Relaxed structures from a DFT study of the aqueous cleavage of the Si-O bond of SiF3-OSi(CH3)3 (a cluster model of a silylated oxide or low-k film) by F⁻; 3 further explicit waters

They can include metastable forms and fragments. Learned potentials proposed many of the starting structures.

The products' complex (3 C, 4 F, 15 H, 4 O and 2 Si atoms, charge -1, singlet), relaxed in B3LYP-D4 in a continuum of water:
28
pbc="F F F"
C 0.745 2.484 -0.869
Si 1.262 0.7 -0.68
C 0.294 -0.382 -1.855
C 3.099 0.498 -0.918
O 0.964 0.187 0.894
Si -2.914 0.841 0.97
F -3.031 1.523 -0.519
F -3.844 -0.47 0.416
F -2.046 2.189 1.504
F -4.105 1.203 2.04
O -1.447 -2.767 0.733
O 1.265 -2.535 1.139
O -1.65 -0.145 1.386
H 0.978 2.845 -1.886
H -0.338 2.602 -0.708
H 1.273 3.131 -0.149
H 0.58 -1.441 -1.747
H 0.475 -0.084 -2.901
H -0.789 -0.3 -1.662
H 3.394 0.803 -1.935
H 3.66 1.119 -0.2
H 3.403 -0.552 -0.774
H -1.846 -3.39 1.36
H -0.475 -2.802 0.913
H 1.256 -1.546 1.111
H 1.559 -2.761 2.035
H -1.728 -1.105 1.156
H 0.005 0.157 1.146

An intermediate (3 C, 4 F, 15 H, 4 O and 2 Si atoms, charge -1, singlet), relaxed in B3LYP-D4 in a continuum of water:
28
pbc="F F F"
C -2.716 0.105 0.197
Si -1.102 -0.057 -0.724
C -0.371 1.625 -1.059
C -1.302 -1.02 -2.306
O 0.004 -0.852 0.255
Si -0.016 -2.039 1.39
F 1.248 -1.269 2.265
F 0.971 -3.334 1.223
F -0.955 -1.895 2.724
F -1.254 -2.912 0.638
O 2.624 -0.616 -0.892
O 3.225 1.891 0.224
O 1.476 1.454 2.307
H -3.168 -0.879 0.397
H -3.433 0.698 -0.395
H -2.567 0.619 1.161
H -0.222 2.183 -0.12
H -1.045 2.215 -1.703
H 0.603 1.544 -1.568
H -1.721 -2.02 -2.114
H -1.978 -0.491 -2.998
H -0.33 -1.146 -2.812
H 1.734 -0.739 -0.509
H 2.896 0.267 -0.555
H 2.841 2.578 -0.341
H 2.59 1.797 0.976
H 0.613 1.813 2.05
H 1.355 0.481 2.289

An intermediate (3 C, 4 F, 15 H, 4 O and 2 Si atoms, charge -1, singlet), relaxed in B3LYP-D4 in a continuum of water:
28
pbc="F F F"
C 1.137 1.676 1.053
Si -0.53 1.251 0.343
C -1.927 1.564 1.528
C -0.804 2.171 -1.255
O -0.555 -0.408 -0.085
Si -0.28 -2.002 0.988
F -1.969 -2.015 1.196
F -0.131 -3.394 1.941
F -0.448 -2.88 -0.444
F -0.133 -0.969 2.324
O 1.438 -1.89 0.679
O -0.088 -0.808 -2.649
O 2.391 -1.34 -1.736
H 1.195 2.76 1.246
H 1.323 1.145 1.998
H 1.938 1.414 0.342
H -1.985 2.643 1.755
H -2.889 1.259 1.085
H -1.789 1.019 2.472
H 0.021 2.007 -1.966
H -1.745 1.869 -1.741
H -0.861 3.252 -1.046
H 1.885 -1.338 1.334
H 2.062 -1.573 -0.818
H -0.448 -0.592 -1.072
H -0.506 -1.632 -2.943
H 0.859 -1.05 -2.47
H 2.838 -2.137 -2.059

An intermediate (3 C, 4 F, 15 H, 4 O and 2 Si atoms, charge -1, singlet), relaxed in B3LYP-D4 in a continuum of water:
28
pbc="F F F"
C -0.224 -0.496 2.879
Si -0.687 -0.317 1.075
C -1.655 -1.835 0.557
C -1.761 1.192 0.811
O 0.662 -0.26 0.113
Si 2.039 0.77 0.046
F 2.978 -0.116 1.129
F 2.629 -0.094 -1.29
F 1.438 1.776 1.274
F 3.279 1.917 -0.213
O 1.023 1.884 -1.215
O -0.376 0.564 -3.016
O 0.44 -1.86 -2.082
H 0.306 0.394 3.252
H 0.429 -1.372 3.03
H -1.128 -0.641 3.494
H -1.042 -2.748 0.629
H -2.533 -1.965 1.213
H -2.022 -1.749 -0.479
H -1.256 2.113 1.139
H -2.704 1.095 1.377
H -2.019 1.303 -0.255
H 0.501 1.389 -1.922
H 1.591 2.521 -1.677
H -0.071 0.73 -3.921
H 0.595 -1.36 -1.238
H -0.131 -0.377 -2.821
H -0.298 -2.457 -1.891

An intermediate (3 C, 4 F, 15 H, 4 O and 2 Si atoms, charge -1, singlet), relaxed in B3LYP-D4 in a continuum of water:
28
pbc="F F F"
C 2.059 1.562 0.568
Si 0.253 1.254 0.923
C -0.684 2.866 0.96
C 0.06 0.302 2.515
O -0.291 0.313 -0.356
Si -1.754 -0.123 -1.005
F -2.641 1.046 -1.754
F -1.031 -0.486 -2.497
F -2.604 0.229 0.442
F 2.85 -1.105 -3.01
O 1.57 -1.629 -1.018
O -2.279 -1.72 -0.933
O -0.301 -3.566 -1.448
H 2.504 2.191 1.357
H 2.627 0.618 0.527
H 2.189 2.082 -0.395
H -0.262 3.531 1.732
H -1.749 2.709 1.187
H -0.61 3.385 -0.01
H -1 0.115 2.746
H 0.502 0.865 3.355
H 0.577 -0.67 2.451
H 2.302 -1.323 -2.185
H 0.95 -0.888 -0.812
H -2.798 -1.92 -0.14
H -1.074 -2.979 -1.261
H 0.974 -2.407 -1.175
H -0.337 -4.254 -0.766

A reactant or product on its own (3 C, 3 F, 9 H, 1 O and 2 Si atoms, singlet), relaxed in B3LYP-D4 in a continuum of water:
18
pbc="F F F"
C 1.6 0.469 -0.942
Si 0.142 -0.435 -0.227
C 0.61 -1.481 1.236
C -0.806 -1.387 -1.507
O -0.926 0.749 0.353
Si -1.264 2.105 1.062
F -1.073 2.047 2.64
F -2.774 2.532 0.816
F -0.369 3.318 0.557
H 1.29 1.13 -1.768
H 2.099 1.084 -0.174
H 2.338 -0.249 -1.336
H 1.304 -2.281 0.927
H -0.279 -1.954 1.684
H 1.109 -0.876 2.01
H -1.126 -0.73 -2.333
H -1.702 -1.856 -1.069
H -0.175 -2.185 -1.931
